Relaxed point defects in Ra3SiO (Pnma)

Each is one defect in a periodic cell, named by the atoms that it adds and removes. Nearby atoms may have rearranged, and its site needn't be the most stable one. Unless it was free, the lattice is the bulk crystal's, which may come from another functional.

Ra in place of one O atom (O11Ra37Si12, charge -2), loosely relaxed in r2SCAN:
60
Lattice="-7.9418 0 7.7597 0 -11.0906 7.7597 7.9418 11.0906 7.7597" pbc="T T T"
Ra -1.671 -0.837 2.889
Si 0.683 -3.004 4.02
Si -0.514 2.772 4.48
Ra 1.52 0.348 5.475
Ra -2.534 0.401 6.369
Ra -0.027 -2.803 7.269
Si 3.458 2.711 7.466
O -0.03 0.019 7.781
Si 4.714 8.586 7.823
Ra 7.875 11.06 7.782
O 0.081 -5.462 7.889
Si -3.306 -2.996 7.951
Ra 0.159 2.779 8.268
Ra 0.173 -7.893 8.926
Ra 2.41 -0.388 9.335
Ra 2.511 6.228 9.271
Ra -5.604 -5.148 9.358
Ra 2.459 -4.923 9.458
Ra -5.233 -0.931 9.549
Ra -1.543 5.917 9.986
Ra 6.403 6.195 9.984
Ra -1.598 -4.932 10.146
Ra -1.5 -0.447 10.1
Ra -3.559 -8.35 10.815
Ra 4.01 2.957 10.789
Ra -3.992 2.681 11.042
Si 0.54 -2.711 11.546
O 3.848 0.158 11.526
O 3.971 -5.528 11.643
O 3.884 5.664 11.565
O -4.003 -11.069 11.662
O -3.9 -5.654 11.702
O -3.858 -0.14 11.718
Si -0.55 2.717 11.72
Ra 3.994 -2.673 12.239
Ra -4.006 -2.935 12.458
Ra 3.515 8.359 12.488
Ra 1.593 4.917 13.114
Ra 1.489 0.449 13.163
Ra -6.4 -6.156 13.274
Ra 1.532 -5.909 13.277
Ra 5.198 0.956 13.701
Ra -2.461 4.925 13.816
Ra -2.42 0.394 13.927
Ra 5.598 5.168 13.901
Ra -2.504 -6.185 13.989
Ra -0.175 7.879 14.297
Ra -0.169 -2.761 14.999
Si 3.308 3.02 15.335
O -0.088 5.464 15.377
Si -4.673 -8.507 15.464
O 0.005 -5.535 15.514
O 0.015 -0.004 15.481
Si -3.472 -2.71 15.788
Ra 0.03 2.815 15.995
Ra 2.517 -0.371 16.929
Ra -1.537 -0.336 17.786
Si 0.494 -2.76 18.769
Si -0.67 3.018 19.242
Ra 1.619 0.826 20.483

Ra in place of one O atom (O11Ra37Si12, charge +3, atomic moments summing to 0.3 μB), relaxed in r2SCAN:
60
Lattice="-7.9418 0 7.7597 0 -11.0906 7.7597 7.9418 11.0906 7.7597" pbc="T T T"
Ra -1.958 -0.565 2.391
Si 0.274 -2.755 3.928
O -4.086 0.09 4.267
Ra 1.637 0.512 5.684
Ra -2.143 0.577 6.213
Ra -5.759 0.371 6.389
Ra -0.232 -2.804 7.23
Si 3.537 2.715 7.694
O -0.115 -5.556 7.922
O -0.023 -0.01 7.861
O -0.051 5.564 7.879
Si 4.723 7.952 7.911
Si -3.717 -2.652 7.985
Ra 0.148 2.839 8.498
Ra 0.036 -8.154 8.599
Ra 2.274 -0.518 9.34
Ra -5.608 -5.102 9.487
Ra 2.276 -5.05 9.517
Ra 2.326 6.107 9.473
Ra -5.706 -0.601 9.902
Ra -1.753 -0.43 10.031
Ra -1.672 5.956 10.137
Ra -1.657 -4.909 10.219
Ra 6.371 5.962 10.193
Ra 4.159 2.842 10.958
Ra -3.711 -8.201 11.155
Ra -3.97 2.83 11.163
Si 0.319 8.433 11.506
O 3.915 0.1 11.6
O 3.891 -5.501 11.74
Si 0.384 -2.634 11.7
O -3.967 -5.543 11.774
O -4.03 -0.06 11.813
Si -0.541 2.93 11.789
O 3.956 5.557 11.751
Si -0.343 -8.253 11.893
Ra 3.874 -2.805 12.269
Ra 3.784 8.281 12.384
Ra -4.176 -2.831 12.471
Ra 1.462 0.663 12.817
Ra 1.64 5.01 13.276
Ra -6.343 -6.046 13.403
Ra 1.611 -5.928 13.399
Ra 5.695 0.512 13.62
Ra -2.331 0.503 13.882
Ra -2.406 5.029 14.008
Ra -2.373 -6.06 14.063
Ra 5.501 5.02 14.079
Ra -0.034 8.113 14.896
Ra -0.443 -2.855 14.981
O 0.154 5.482 15.547
Si -4.333 -8.241 15.615
O -0.062 -0.03 15.553
Si 3.529 2.469 15.575
Si -3.706 -2.839 15.741
Ra 2.522 -0.889 15.672
Ra 0.104 2.789 16.061
Ra -1.876 -0.535 17.597
Ra 1.517 0.406 18.562
Si -0.383 2.815 19.642

Ra in place of one O atom (O11Ra37Si12, charge +1, atomic moments summing to 0.3 μB), loosely relaxed in r2SCAN:
60
Lattice="-7.9418 0 7.7597 0 -11.0906 7.7597 7.9418 11.0906 7.7597" pbc="T T T"
Ra -1.66 -0.65 2.81
Si 0.584 -2.914 3.913
Ra 1.532 0.417 5.531
Ra -2.519 0.426 6.387
Ra -0.109 -2.763 7.205
Si 3.469 2.755 7.49
O -0.048 0.035 7.767
Si 4.741 8.5 7.837
O 0.02 -5.407 7.899
Si -3.452 -2.93 7.912
Ra 0.178 2.799 8.313
Ra 0.048 -7.836 8.822
Ra 2.398 -0.422 9.333
Ra 2.494 6.181 9.258
Ra -5.568 -5.135 9.399
Ra 2.427 -4.923 9.43
Ra -5.21 -0.76 9.651
Ra -1.52 5.963 10.036
Ra 6.406 6.096 10.015
Ra -1.644 -4.852 10.135
Ra -1.477 -0.416 10.136
Ra 4.038 2.898 10.797
Ra -3.652 -8.266 10.899
Ra -3.953 2.764 11.025
Si 0.53 8.323 11.185
Si 0.507 -2.721 11.545
O 3.813 0.145 11.535
O 3.964 5.621 11.544
O 3.97 -5.543 11.634
O 4.003 11.075 11.604
O -3.96 -5.624 11.743
O -3.827 -0.143 11.749
Si -0.51 2.736 11.728
Si -0.516 -8.307 12.119
Ra 3.944 -2.762 12.239
Ra 3.686 8.267 12.363
Ra -4.056 -2.903 12.493
Ra 1.466 0.433 13.137
Ra 1.635 4.888 13.152
Ra -6.41 -6.125 13.271
Ra 1.528 -5.945 13.252
Ra 5.195 0.738 13.634
Ra -2.423 4.948 13.847
Ra -2.404 0.43 13.943
Ra 5.567 5.128 13.887
Ra -2.51 -6.192 14.031
Ra -0.046 7.866 14.508
Ra -0.178 -2.797 14.958
Si -4.78 -8.56 15.416
Si 3.442 2.922 15.361
O -0.015 5.418 15.396
Ra -7.885 -11.02 15.474
O -0.002 -5.54 15.522
O 0.044 -0.031 15.507
Si -3.465 -2.753 15.794
Ra 0.106 2.76 16.083
Ra 2.533 -0.443 16.855
Ra -1.525 -0.413 17.747
Si -0.606 2.891 19.383
Ra 1.715 0.655 20.342

Ra in place of one O atom (O11Ra37Si12, charge -1, atomic moments summing to 0.3 μB), loosely relaxed in r2SCAN:
60
Lattice="-7.9418 0 7.7597 0 -11.0906 7.7597 7.9418 11.0906 7.7597" pbc="T T T"
Ra -1.677 -0.786 2.958
Si 0.683 -2.974 3.966
Si -0.508 2.78 4.424
Ra 1.519 0.373 5.489
Ra -2.558 0.416 6.411
Ra -0.048 -2.793 7.25
Si 3.467 2.729 7.464
O -0.04 0.023 7.776
Si 4.77 8.594 7.833
Ra 7.842 11.011 7.824
O 0.062 -5.464 7.887
Si -3.34 -2.99 7.969
Ra 0.176 2.786 8.275
Ra 0.087 -7.926 8.829
Ra 2.406 -0.402 9.336
Ra 2.52 6.243 9.256
Ra -5.575 -5.163 9.379
Ra 2.448 -4.947 9.447
Ra -5.223 -0.866 9.571
Ra -1.549 5.914 9.989
Ra 6.411 6.191 9.976
Ra -1.599 -4.931 10.145
Ra -1.487 -0.449 10.112
Ra -3.592 -8.341 10.837
Ra 4.025 2.952 10.778
Ra -3.984 2.693 11.045
O 3.848 0.153 11.523
O 3.883 5.666 11.543
O 3.969 -5.534 11.643
Si 0.535 -2.721 11.55
O -4.019 -11.064 11.679
O -3.903 -5.652 11.721
O -3.846 -0.135 11.718
Si -0.544 2.717 11.72
Ra 3.986 -2.689 12.235
Ra -3.997 -2.928 12.463
Ra 3.525 8.357 12.474
Ra 1.601 4.903 13.109
Ra 1.487 0.44 13.153
Ra -6.405 -6.125 13.269
Ra 1.531 -5.915 13.269
Ra 5.2 0.908 13.682
Ra -2.456 4.938 13.82
Ra -2.412 0.407 13.927
Ra 5.57 5.193 13.87
Ra -2.503 -6.195 13.999
Ra -0.093 7.88 14.343
Ra -0.186 -2.773 14.998
Si 3.347 3.024 15.314
O -0.069 5.46 15.369
Si -4.702 -8.48 15.465
O 0.003 -5.539 15.513
O 0.027 -0.012 15.486
Si -3.483 -2.729 15.791
Ra 0.053 2.806 16.005
Ra 2.53 -0.379 16.906
Ra -1.537 -0.357 17.775
Si 0.482 -2.776 18.808
Si -0.645 3.015 19.269
Ra 1.593 0.794 20.478

Ra in place of one Si atom (O12Ra37Si11, charge +2, atomic moments summing to 0.5 μB), relaxed in r2SCAN:
60
Lattice="-7.9418 0 7.7597 0 -11.0906 7.7597 7.9418 11.0906 7.7597" pbc="T T T"
Ra -1.632 -0.468 2.241
Si 0.358 -2.755 3.778
Ra 1.518 0.316 5.377
Ra -2.381 0.517 6.052
Ra -0.15 -2.766 7.104
O -0.004 0.016 7.715
Ra 4.122 2.475 7.671
O 0.015 -11.063 7.774
O -0.013 -5.504 7.761
Si -3.594 -2.771 7.841
O -0.059 5.497 7.774
Si 4.395 8.303 7.894
Ra 0.11 -8.3 8.364
Ra -0.107 2.797 8.467
Ra -5.601 -5.084 9.331
Ra 2.328 -5.057 9.29
Ra -5.584 -0.42 9.334
Ra 2.212 -0.551 9.491
Ra 2.328 6.011 9.483
Ra -1.76 -0.46 9.803
Ra -1.624 -5.029 10.024
Ra 6.308 5.985 9.99
Ra -3.846 -8.31 10.922
Ra -3.947 2.814 11.052
Ra 4.166 2.776 11.469
Si 0.343 8.248 11.525
O -4.006 -5.571 11.589
O 3.881 -5.457 11.552
O -4.023 -0.038 11.593
Si -0.386 -8.301 11.742
Si 0.207 -2.603 11.665
O 3.968 -0.041 11.694
O 3.983 5.582 11.681
Si -0.57 2.767 11.92
Ra -4.188 -2.833 12.222
Ra 3.841 8.341 12.244
Ra 3.726 -2.741 12.264
Ra -6.347 -6.034 13.208
Ra 1.515 -5.902 13.178
Ra 1.625 5.11 13.24
Ra 1.683 0.474 13.284
Ra -1.95 -0.085 13.445
Ra -2.175 5.455 13.701
Ra -2.391 -5.998 13.834
Ra 5.633 5.194 13.943
Ra 5.659 0.318 13.957
Ra -0.004 8.361 14.943
Ra -0.082 -2.848 15.059
Si 3.633 2.768 15.293
Si -4.327 -8.289 15.453
O 0.087 -0.055 15.495
O 0.077 5.626 15.456
Si -3.58 -2.69 15.616
Ra 0.191 2.761 16.038
Ra 2.335 -0.484 17.135
Ra -1.752 -5.063 17.704
Ra -1.645 -0.447 17.798
O 3.951 0.047 19.381
Si -0.371 2.76 19.469
Ra 1.636 0.51 20.995

Ra in place of one Si atom (O12Ra37Si11, charge +4), relaxed in r2SCAN:
60
Lattice="-7.9418 0 7.7597 0 -11.0906 7.7597 7.9418 11.0906 7.7597" pbc="T T T"
O 0.013 0.021 0.023
Ra -1.637 -0.49 2.262
Si 0.343 -2.802 3.742
Ra 1.542 0.253 5.383
Ra -2.375 0.495 6.046
Ra -0.124 -2.782 7.094
O -0.002 -0.009 7.709
O 0.018 -5.519 7.754
Si -3.605 -2.797 7.846
Ra 4.137 2.824 7.77
O -0.046 5.502 7.761
Si 4.327 8.185 7.875
Ra 0.125 -8.321 8.382
Ra -0.203 2.793 8.385
Ra -5.604 -5.094 9.348
Ra 2.327 -5.089 9.257
Ra -5.565 -0.414 9.332
Ra 2.152 -0.56 9.492
Ra 2.183 6.069 9.573
Ra -1.774 -0.499 9.795
Ra -1.63 -5.046 10.011
Ra 6.272 5.961 10
Ra -3.791 -8.323 10.913
Ra -3.933 2.794 11.074
O -4.001 -5.599 11.589
O 3.902 -5.494 11.575
O -4.01 -0.059 11.581
Si 0.263 8.243 11.579
Si 0.175 -2.647 11.667
O 3.928 -0.04 11.694
Ra 4.148 2.751 11.666
O 3.958 5.579 11.709
Si -0.315 -8.302 11.765
Si -0.444 2.795 11.819
Ra -4.183 -2.849 12.193
Ra 3.713 -2.731 12.243
Ra 3.848 8.333 12.265
Ra -6.332 -6.076 13.17
Ra 1.533 -5.782 13.16
Ra 1.652 0.424 13.279
Ra 1.698 5.131 13.28
Ra -2.025 -0.007 13.5
Ra -1.984 5.602 13.532
Ra -2.361 -5.992 13.788
Ra 5.67 0.256 13.976
Ra 5.665 5.219 13.981
Ra 0.039 8.376 15.032
Ra -0.123 -2.814 15.057
Si 3.676 2.736 15.3
Si -4.262 -8.271 15.468
O 0.083 -0.045 15.514
O 0.055 5.607 15.471
Si -3.646 -2.636 15.588
Ra 0.284 2.753 16.01
Ra 2.339 -0.504 17.132
Ra -1.83 -5.056 17.606
Ra -1.686 -0.42 17.794
O 3.953 0.036 19.38
Si -0.431 2.72 19.394
Ra 1.638 0.511 20.972

Ra in place of one Si atom (O12Ra37Si11, charge -2), relaxed in r2SCAN:
60
Lattice="-7.9418 0 7.7597 0 -11.0906 7.7597 7.9418 11.0906 7.7597" pbc="T T T"
O 0.005 -0.001 0.016
Ra -1.604 -0.445 2.264
Si 0.394 -2.759 3.779
Ra 1.653 0.49 5.444
Ra -2.344 0.454 6.05
Ra -0.104 -2.709 7.102
O -0.079 -0.019 7.704
O 0.007 -5.509 7.766
Si -3.605 -2.791 7.856
Ra 3.746 2.458 7.898
Si 4.363 8.312 7.935
Ra 0.123 -8.291 8.309
Ra -0.162 2.765 8.343
Ra -5.606 -0.443 9.348
Ra -5.623 -5.094 9.374
Ra 2.31 -5.047 9.356
Ra 2.281 5.897 9.432
Ra 2.245 -0.485 9.501
Ra -1.729 -0.463 9.88
Ra -1.645 -5.044 10.01
Ra 6.244 6.008 9.967
Ra -3.852 -8.307 10.98
Ra -3.891 2.793 11.002
O 3.905 -5.511 11.547
O -3.975 -0.072 11.514
Ra 4.259 2.789 11.466
Si 0.368 8.298 11.509
O -3.969 -11.048 11.617
O -3.976 -5.531 11.588
Si 0.26 -2.637 11.617
Si -0.386 -8.306 11.687
O 3.992 5.609 11.734
O 4.001 -0.092 11.757
Si -0.382 2.777 11.778
Ra -4.135 -2.753 12.227
Ra 3.828 8.321 12.22
Ra 3.813 -2.804 12.306
Ra 1.505 -5.935 13.157
Ra -6.287 -5.961 13.261
Ra 1.691 0.472 13.286
Ra 1.644 5.104 13.265
Ra -2.089 0.243 13.645
Ra -2.267 5.117 13.788
Ra -2.391 -5.923 13.866
Ra 5.654 5.228 13.936
Ra 5.656 0.322 13.969
Ra -0.097 8.289 14.908
Ra -0.12 -2.797 14.994
Si -4.299 -8.306 15.348
Si 3.708 2.802 15.316
O -0.111 -5.571 15.49
O 0.132 -0.053 15.526
O 0.071 5.593 15.492
Si -3.617 -2.76 15.64
Ra 0.146 2.758 16.147
Ra 2.339 -0.471 17.143
Ra -1.695 -5.073 17.743
Ra -1.665 -0.426 17.783
Si -0.262 2.771 19.567
Ra 1.674 0.463 21.031

Ra in place of one Si atom (O12Ra37Si11, charge +3, atomic moments summing to 0.2 μB), relaxed in r2SCAN:
60
Lattice="-7.9418 0 7.7597 0 -11.0906 7.7597 7.9418 11.0906 7.7597" pbc="T T T"
Ra -1.641 -0.485 2.264
Si 0.349 -2.804 3.744
Ra 1.538 0.296 5.387
Ra -2.36 0.533 6.057
Ra -0.138 -2.776 7.093
O 0.002 0.004 7.716
Ra 4.288 2.843 7.748
O 0.004 -11.069 7.783
O -0.003 -5.508 7.753
O -0.042 5.481 7.758
Si -3.601 -2.788 7.855
Si 4.368 8.234 7.89
Ra 0.119 -8.314 8.375
Ra -0.079 2.785 8.472
Ra -5.604 -5.085 9.347
Ra 2.309 -5.073 9.278
Ra -5.573 -0.42 9.337
Ra 2.199 -0.535 9.446
Ra 2.222 6.059 9.535
Ra -1.775 -0.492 9.793
Ra -1.647 -5.05 10.01
Ra 6.296 5.981 9.996
Ra -3.813 -8.323 10.909
Ra -3.956 2.795 11.064
O -4.001 -5.593 11.589
O 3.891 -5.483 11.563
O -4.013 -0.067 11.572
Ra 4.121 2.744 11.577
Si 0.278 8.226 11.558
Si 0.177 -2.642 11.652
O 3.925 -0.043 11.677
O 3.948 5.573 11.681
Si -0.35 -8.309 11.757
Si -0.551 2.79 11.944
Ra -4.193 -2.851 12.206
Ra 3.687 -2.73 12.245
Ra 3.847 8.336 12.267
Ra -6.325 -6.063 13.194
Ra 1.518 -5.837 13.159
Ra 1.646 0.438 13.278
Ra 1.678 5.121 13.277
Ra -2.042 -0.026 13.502
Ra -2.02 5.613 13.526
Ra -2.358 -6.028 13.805
Ra 5.656 5.186 13.948
Ra 5.66 0.294 13.961
Ra -0.124 -2.833 15.049
Ra 0.024 8.384 15.009
Si 3.663 2.747 15.293
Si -4.305 -8.286 15.448
O 0.087 -0.059 15.515
O 0.057 5.608 15.476
Si -3.631 -2.694 15.605
Ra 0.293 2.745 16.03
Ra 2.337 -0.515 17.137
Ra -1.828 -5.068 17.599
Ra -1.667 -0.436 17.792
O 3.951 0.042 19.387
Si -0.411 2.727 19.443
Ra 1.648 0.511 20.986

Ra in place of one Si atom (O12Ra37Si11, charge +1, atomic moments summing to 0.8 μB), loosely relaxed in r2SCAN:
60
Lattice="-7.9418 0 7.7597 0 -11.0906 7.7597 7.9418 11.0906 7.7597" pbc="T T T"
Ra -1.623 -0.459 2.258
Si 0.385 -2.773 3.74
Ra 1.554 0.393 5.389
Ra -2.368 0.503 6.054
Ra -0.112 -2.744 7.09
O -0.032 -0.011 7.699
O -0.006 -11.077 7.762
O -0.001 -5.507 7.756
Si -3.58 -2.79 7.84
Ra 4.058 2.651 7.929
Si 4.397 8.292 7.899
Ra 0.117 -8.307 8.335
Ra -0.145 2.786 8.397
Ra -5.601 -5.085 9.335
Ra 2.326 -5.072 9.313
Ra -5.586 -0.439 9.318
Ra 2.206 -0.529 9.466
Ra 2.289 5.987 9.466
Ra -1.744 -0.495 9.854
Ra -1.627 -5.054 10.026
Ra 6.293 5.993 10.004
Ra -3.845 -8.312 10.928
Ra -3.886 2.781 11.024
O -4 -0.067 11.521
Si 0.359 8.247 11.503
O -3.985 -11.047 11.623
O -3.994 -5.556 11.587
O 3.91 -5.491 11.556
Si 0.248 -2.654 11.611
Ra 4.171 2.778 11.602
Si -0.388 -8.301 11.714
O 3.96 -0.053 11.691
O 3.977 5.582 11.696
Si -0.412 2.786 11.8
Ra -4.157 -2.791 12.209
Ra 3.839 8.334 12.233
Ra 3.765 -2.771 12.264
Ra -6.326 -6.021 13.204
Ra 1.534 -5.922 13.176
Ra 1.623 5.152 13.244
Ra 1.638 0.427 13.266
Ra -2.122 0.164 13.614
Ra -2.2 5.312 13.727
Ra -2.381 -5.998 13.831
Ra 5.637 0.299 13.978
Ra 5.64 5.227 13.975
Ra -0.045 8.33 14.939
Ra -0.141 -2.811 14.995
Si 3.643 2.759 15.28
Si -4.338 -8.301 15.383
O -0.094 -5.579 15.497
O 0.117 -0.062 15.504
O 0.079 5.618 15.461
Si -3.625 -2.705 15.614
Ra 0.193 2.753 16.069
Ra 2.341 -0.495 17.117
Ra -1.74 -5.069 17.697
Ra -1.66 -0.441 17.802
Si -0.377 2.761 19.471
Ra 1.638 0.501 20.98

Ra in place of one Si atom (O12Ra37Si11, charge -1, atomic moments summing to 0.8 μB), loosely relaxed in r2SCAN:
60
Lattice="-7.9418 0 7.7597 0 -11.0906 7.7597 7.9418 11.0906 7.7597" pbc="T T T"
Ra -1.621 -0.442 2.265
Si 0.379 -2.767 3.758
Ra 1.603 0.439 5.43
Ra -2.345 0.503 6.086
Ra -0.123 -2.743 7.11
O -0.047 -0.04 7.712
O -0.005 -11.064 7.766
O -0.003 -5.517 7.773
Si -3.592 -2.784 7.873
Ra 3.895 2.632 7.883
Si 4.402 8.347 7.908
Ra 0.111 -8.297 8.341
Ra -0.032 2.782 8.441
Ra -5.6 -0.435 9.338
Ra -5.617 -5.098 9.356
Ra 2.317 -5.077 9.352
Ra 2.263 -0.548 9.461
Ra 2.295 6.033 9.47
Ra -1.696 -0.49 9.901
Ra -1.643 -5.064 10.025
Ra 6.28 5.983 9.989
Ra -3.868 -8.311 10.945
Ra -3.844 2.779 11.006
O -3.984 -0.066 11.515
Si 0.369 8.286 11.512
O -3.979 -11.04 11.625
O -3.985 -5.553 11.602
O 3.937 -5.511 11.566
Si 0.306 -2.69 11.588
Ra 4.138 2.813 11.552
Si -0.385 -8.322 11.714
O 3.984 -0.077 11.701
O 3.994 5.622 11.726
Si -0.419 2.776 11.829
Ra -4.154 -2.782 12.216
Ra 3.789 -2.792 12.282
Ra 3.836 8.349 12.261
Ra 1.551 -5.961 13.206
Ra -6.3 -5.986 13.252
Ra 1.654 0.418 13.257
Ra 1.635 5.128 13.264
Ra -2.111 0.173 13.647
Ra -2.208 5.263 13.749
Ra -2.378 -5.993 13.884
Ra 5.64 0.334 13.961
Ra 5.643 5.212 13.961
Ra -0.072 8.353 14.935
Ra -0.137 -2.819 14.976
Si 3.653 2.783 15.3
Si -4.357 -8.316 15.385
O -0.069 -5.572 15.502
O 0.118 -0.075 15.493
O 0.071 5.624 15.469
Si -3.609 -2.825 15.6
Ra 0.124 2.735 16.066
Ra 2.325 -0.486 17.125
Ra -1.693 -5.068 17.718
Ra -1.68 -0.436 17.79
Si -0.344 2.793 19.529
Ra 1.641 0.492 20.997
